Relaxed structures from a DFT study of RuO4 adsorbed on bare anatase TiO2(101)

They can include metastable forms and reference structures, such as a clean host or a free molecule. Learned potentials proposed many of the starting structures, and made any amorphous part.

A slab (O100RuTi48), relaxed in r2SCAN+rVV10 with the first 36 atoms held:
149
Lattice="11.3252 0 0 0 10.2475 0 0 0 30" pbc="T T F"
O 3.773 1.525 5
O 7.548 1.525 5
O 11.323 1.525 5
O 1.885 6.649 5
O 5.661 6.649 5
O 9.436 6.649 5
O 1.886 3.627 5.66
O 5.661 3.627 5.66
O 9.436 3.627 5.66
O 3.773 8.751 5.66
O 7.548 8.751 5.66
O 11.323 8.751 5.66
Ti 3.774 3.12 5.878
Ti 7.549 3.12 5.878
Ti 11.324 3.12 5.878
Ti 1.886 8.243 5.878
Ti 5.661 8.243 5.878
Ti 9.436 8.243 5.878
Ti 3.773 0.345 6.408
Ti 7.548 0.345 6.408
Ti 11.323 0.345 6.408
O 3.773 5.083 6.402
O 7.548 5.083 6.402
O 11.323 5.083 6.402
Ti 1.885 5.469 6.408
Ti 5.66 5.469 6.408
Ti 9.435 5.469 6.408
O 1.886 10.207 6.402
O 5.661 10.207 6.402
O 9.436 10.207 6.402
O 3.773 2.171 7.378
O 7.549 2.171 7.378
O 11.324 2.171 7.378
O 1.886 7.295 7.378
O 5.661 7.295 7.378
O 9.436 7.295 7.378
O 7.548 10.164 8.45
O 1.886 5.038 8.454
O 5.66 5.04 8.45
O 9.436 5.04 8.451
O 3.773 10.164 8.451
O 11.324 10.164 8.451
Ti 3.773 1.669 9.321
Ti 7.548 1.67 9.321
Ti 11.324 1.669 9.321
Ti 1.886 6.787 9.321
Ti 5.661 6.793 9.321
Ti 9.437 6.793 9.321
O 1.886 2.069 9.372
O 5.661 2.07 9.37
O 9.436 2.07 9.371
O -0.001 7.191 9.371
O 3.773 7.192 9.371
O 7.549 7.192 9.369
O 3.773 3.564 9.945
O 7.548 3.565 9.944
O 11.324 3.564 9.945
O 1.886 8.688 9.941
O 5.661 8.688 9.941
O 9.437 8.688 9.941
Ti 1.886 3.948 10
Ti 5.66 3.951 9.99
Ti 9.436 3.951 9.99
Ti 0 9.073 9.989
Ti 3.772 9.073 9.989
Ti 7.549 9.074 9.987
O 0 0.608 10.845
O 3.772 0.609 10.845
O 7.548 0.607 10.842
O 1.887 5.729 10.847
O 5.662 5.732 10.844
O 9.436 5.732 10.844
O 1.886 3.52 11.972
O 5.656 3.527 11.958
O 9.44 3.528 11.959
O 0 8.65 11.957
O 7.549 8.649 11.956
O 3.773 8.65 11.957
Ti 3.773 0.187 12.811
Ti 7.548 0.186 12.809
Ti 11.324 0.187 12.811
Ti 1.887 5.3 12.814
Ti 5.662 5.31 12.812
Ti 9.437 5.31 12.813
O 1.886 0.572 12.867
O 5.66 0.573 12.858
O 9.437 0.573 12.858
O 0 5.693 12.86
O 3.773 5.694 12.861
O 7.549 5.695 12.859
O 3.774 2.063 13.448
O 7.549 2.068 13.422
O 11.323 2.063 13.448
O 1.887 7.188 13.434
O 5.662 7.19 13.433
O 9.437 7.189 13.434
Ti 1.886 2.46 13.513
Ti 5.662 2.468 13.481
Ti 9.435 2.468 13.481
Ti 0.002 7.588 13.478
Ti 3.772 7.589 13.479
Ti 7.549 7.591 13.48
O 3.775 9.342 14.347
O 7.549 9.344 14.347
O 11.322 9.341 14.347
O 1.887 4.222 14.36
O 5.662 4.223 14.35
O 9.439 4.223 14.351
O 5.683 1.975 15.424
O 9.412 1.976 15.425
O 0.001 7.093 15.427
O 3.773 7.094 15.428
O 7.55 7.091 15.429
O 1.884 1.968 15.461
Ti 1.89 3.8 16.395
Ti 5.662 3.802 16.392
Ti 9.441 3.801 16.393
O 0 4.192 16.391
O 3.776 4.194 16.39
O 7.551 4.191 16.392
Ti 3.778 8.93 16.383
Ti 7.548 8.915 16.392
Ti 11.319 8.928 16.381
O 1.886 9.327 16.38
O 5.665 9.31 16.379
O 9.432 9.308 16.379
Ti 5.671 1.024 16.921
Ti 9.425 1.023 16.92
Ti 7.551 6.144 16.93
Ti 0.002 6.152 16.93
Ti 3.775 6.153 16.93
Ti 1.882 1 16.981
O 3.792 0.529 17.124
O 11.304 0.528 17.117
O 7.549 0.509 17.163
O 1.888 5.647 17.158
O 5.662 5.644 17.156
O 9.439 5.643 17.156
O 5.662 2.623 17.799
O 9.443 2.621 17.801
O 1.894 2.654 17.826
O 7.549 7.745 17.804
O -0.001 7.756 17.797
O 3.775 7.757 17.798
O 1.884 0.311 19.161
O 3.574 2.29 20.168
Ru 2.134 1.465 20.401
O 0.844 2.53 20.515
O 2.242 0.627 21.849
